Relaxed surfaces of ZrNF (P-421m)

Miller indices refer to the conventional cell with roughly a = 5.3 Å, c = 5.2 Å. A slab's termination, or an adsorbate's site, needn't be the most stable one. Unless it was free, the lattice is the bulk crystal's, which may come from another functional.

A (001) slab (12 F, 12 N and 12 Zr atoms), relaxed in r2SCAN+rVV10 with the first 16 atoms held:
36
Lattice="5.3438 0 0 0 5.3438 0 0 0 31.0345" pbc="T T F"
F 0.929 1.742 12.617
F 4.414 3.601 12.617
F 3.601 0.929 13.3
F 1.742 4.414 13.3
Zr 1.407 1.264 14.601
Zr 3.936 4.079 14.601
N 0 2.672 15.295
N 0 0 15.517
N 2.672 2.672 15.517
N 2.672 0 15.739
Zr 4.079 1.407 16.434
Zr 1.264 3.936 16.434
F 0.929 1.742 17.735
F 4.414 3.601 17.735
F 3.601 0.929 18.417
F 1.742 4.414 18.417
F 1.542 1.13 7.543
F 3.802 4.214 7.543
Zr 1.382 1.29 9.443
Zr 3.962 4.054 9.443
N 0 2.672 10.157
N 0 0 10.386
N 2.672 2.672 10.386
N 2.672 0 10.513
Zr 4.071 1.399 11.302
Zr 1.273 3.945 11.302
Zr 1.399 1.273 19.733
Zr 3.945 4.071 19.733
N 0 2.672 20.522
N 0 0 20.649
N 2.672 2.672 20.649
N 2.672 0 20.878
Zr 4.054 1.382 21.591
Zr 1.29 3.962 21.591
F 4.214 1.542 23.491
F 1.13 3.802 23.491

A (001) slab (16 F, 16 N and 16 Zr atoms), relaxed in r2SCAN+rVV10 with the first 20 atoms held:
48
Lattice="5.3438 0 0 0 5.3438 0 0 0 36.152" pbc="T T F"
Zr 1.407 1.264 14.601
Zr 3.936 4.079 14.601
N 0 2.672 15.295
N 0 0 15.517
N 2.672 2.672 15.517
N 2.672 0 15.739
Zr 4.079 1.407 16.434
Zr 1.264 3.936 16.434
F 0.929 1.742 17.735
F 4.414 3.601 17.735
F 3.601 0.929 18.417
F 1.742 4.414 18.417
Zr 1.407 1.264 19.718
Zr 3.936 4.079 19.718
N 0 2.672 20.413
N 0 0 20.635
N 2.672 2.672 20.635
N 2.672 0 20.857
Zr 4.079 1.407 21.551
Zr 1.264 3.936 21.551
F 1.541 1.13 7.534
F 3.802 4.213 7.534
Zr 1.382 1.29 9.434
Zr 3.962 4.054 9.434
N 0 2.672 10.145
N 0 0 10.376
N 2.672 2.672 10.376
N 2.672 0 10.505
Zr 4.071 1.399 11.292
Zr 1.272 3.944 11.292
F 0.929 1.743 12.599
F 4.415 3.601 12.599
F 3.59 0.918 13.292
F 1.754 4.425 13.292
F 0.918 1.754 22.86
F 4.425 3.59 22.86
F 3.601 0.929 23.553
F 1.743 4.415 23.553
Zr 1.399 1.272 24.86
Zr 3.944 4.071 24.86
N 0 2.672 25.647
N 0 0 25.776
N 2.672 2.672 25.776
N 2.672 0 26.007
Zr 4.054 1.382 26.718
Zr 1.29 3.962 26.718
F 4.213 1.541 28.618
F 1.13 3.802 28.618
